Relaxed surfaces of AgMn4Se8 (F-43m)

Miller indices refer to the conventional cell with roughly a = 10.5 Å. A slab's termination, or an adsorbate's site, needn't be the most stable one. Unless it was free, the lattice is the bulk crystal's, which may come from another functional.

A (100) slab (2 Ag, 8 Mn and 16 Se atoms, net moment 26.1 μB), relaxed in r2SCAN:
26
Lattice="7.4405 0 0 0 7.4405 0 0 0 22.5815" pbc="T T F"
Se 2.18 0 7.063
Se 5.261 0 7.063
Se 2.045 3.72 7.532
Se 5.396 3.72 7.532
Mn 3.72 1.833 7.649
Mn 3.72 5.608 7.649
Ag 0 0 8.411
Mn 1.915 3.72 10.016
Mn 5.526 3.72 10.016
Se 0 2.049 10.07
Se 0 5.392 10.07
Se 3.72 1.991 10.156
Se 3.72 5.45 10.156
Se 1.729 0 12.425
Se 5.711 0 12.425
Se 1.672 3.72 12.512
Se 5.769 3.72 12.512
Mn 0 1.806 12.566
Mn 0 5.635 12.566
Ag 3.72 3.72 14.17
Mn 1.888 0 14.933
Mn 5.553 0 14.933
Se 0 1.675 15.049
Se 0 5.765 15.049
Se 3.72 1.541 15.519
Se 3.72 5.9 15.519

A (311) slab (4 Ag, 16 Mn and 32 Se atoms, net moment 52 μB), relaxed in r2SCAN with the first 18 atoms held:
52
Lattice="7.4405 0 0 -3.7203 12.3387 0 0 0 27.8617" pbc="T T F"
Mn 0 11.143 11.906
Se 2.065 0.623 12.555
Se 5.376 0.623 12.555
Se 0 6.862 12.663
Se 3.72 6.854 12.905
Mn -1.798 8.431 13.44
Mn 1.798 8.431 13.44
Mn 3.72 2.281 13.545
Ag 0 0 13.876
Se 0 10.03 14.156
Se 1.969 3.893 14.342
Se 5.471 3.893 14.342
Se 3.72 9.848 14.316
Mn 3.72 5.534 15.079
Se -2.065 7.353 15.728
Se 2.065 7.353 15.728
Se 3.72 1.253 15.836
Se 0 1.245 16.077
Mn 0 1.618 7.733
Se 1.874 3.058 8.164
Se 5.567 3.058 8.164
Mn 0 4.575 9.065
Se -1.569 6.454 9.209
Se 1.569 6.454 9.209
Se 0 0.137 9.633
Se 3.72 0.138 9.687
Mn 1.867 1.75 10.343
Mn 5.573 1.75 10.343
Mn 0 7.86 10.433
Ag 3.72 5.805 10.485
Se 0 3.212 11.223
Se 3.72 3.249 11.195
Se -1.738 9.509 11.162
Se 1.738 9.509 11.162
Mn 1.881 2.82 16.641
Mn 5.56 2.82 16.641
Mn 3.72 9.009 16.672
Ag 0 6.747 17.202
Se 3.72 4.406 17.307
Se -2.013 10.742 17.278
Se 2.013 10.742 17.278
Se 0 4.192 17.474
Mn 0 0.027 18.211
Ag 0 12.291 18.687
Se 1.741 1.663 18.846
Se 5.7 1.663 18.846
Se 3.72 8.101 18.975
Se 0 8.044 19.41
Mn -1.837 9.679 19.578
Mn 1.837 9.679 19.578
Se 3.72 11.166 20.389
Se 0 10.804 20.808

A (111) slab (2 Ag, 8 Mn and 16 Se atoms, net moment 26.3 μB), relaxed in r2SCAN with the first 10 atoms held:
26
Lattice="7.4405 0 0 -3.7203 6.4437 0 0 0 25.7154" pbc="T T F"
Se 0 4.296 11.547
Se 2.065 1.192 11.597
Se 5.376 1.192 11.597
Se 3.72 4.059 11.597
Ag 0 0 12.44
Mn 3.72 2.148 13.275
Se 3.72 0.126 14.763
Se 1.969 3.159 14.763
Se 5.471 3.159 14.763
Se 0 0 14.969
Mn 0 4.296 7.726
Se 0 2.112 8.733
Se -1.892 5.388 8.733
Se 1.892 5.388 8.733
Se 3.72 2.148 8.796
Mn -1.837 3.235 10.131
Mn 1.837 3.235 10.131
Mn 0 6.417 10.131
Mn 1.873 1.081 16.25
Mn 5.568 1.081 16.25
Mn 3.72 4.282 16.25
Ag 0 4.296 16.438
Se 0 1.957 17.633
Se 3.72 2.148 17.591
Se -2.025 5.465 17.633
Se 2.025 5.465 17.633

A (211) slab (5 Ag, 20 Mn and 40 Se atoms, net moment 65.3 μB), relaxed in r2SCAN with the first 32 atoms held:
65
Lattice="7.4405 0 0 0 18.2255 0 0 0 27.2161" pbc="T T F"
Se 0 3.752 11.299
Se 3.72 3.546 11.425
Ag 3.72 6.075 11.425
Se 3.72 13.043 11.425
Mn 3.72 17.391 11.425
Mn 0 8.379 11.496
Se 0 12.993 11.661
Se 2.065 0.843 12.38
Se 5.376 0.843 12.38
Mn 1.922 14.454 12.463
Mn 5.519 14.454 12.463
Se 1.751 9.828 12.561
Se 5.689 9.828 12.561
Se 3.72 15.903 13.447
Ag 0 0 13.572
Mn 3.72 2.303 13.644
Se 0 6.968 13.572
Mn 0 11.315 13.572
Se 0 15.696 13.572
Se 3.72 6.918 13.809
Se 1.655 12.993 14.528
Se 5.785 12.993 14.528
Mn 1.798 8.379 14.611
Mn 5.642 8.379 14.611
Se 1.969 3.752 14.709
Se 5.471 3.752 14.709
Se 0 9.828 15.594
Se 3.72 0.893 15.72
Mn 3.72 5.24 15.72
Se 3.72 9.621 15.72
Ag 3.72 12.15 15.72
Mn 0 14.454 15.792
Mn 0 2.665 7.73
Se 1.878 4.007 8.379
Se 5.563 4.007 8.379
Se 0 0.841 9.313
Se 3.72 0.817 9.437
Mn 0 5.412 9.482
Mn 3.72 14.756 9.738
Se 1.611 7.129 10.135
Se 5.829 7.129 10.135
Mn 1.844 2.304 10.319
Mn 5.597 2.304 10.319
Se 1.803 16.035 10.437
Se 5.637 16.035 10.437
Ag 0 5.381 15.821
Se 0 0.913 15.937
Se 2.025 6.858 16.593
Se 5.416 6.858 16.593
Se 1.706 16.073 16.635
Se 5.735 16.073 16.635
Mn 1.884 2.303 16.803
Mn 5.556 2.303 16.803
Se 3.72 3.747 17.727
Se 0 3.615 17.779
Mn 0 17.521 17.815
Se 0 13.162 17.88
Se 3.72 13.084 18.152
Ag 3.72 17.4 18.469
Mn 1.888 14.63 18.705
Mn 5.553 14.63 18.705
Se 1.714 0.81 18.765
Se 5.727 0.81 18.765
Se 0 15.951 19.756
Se 3.72 15.459 20.152
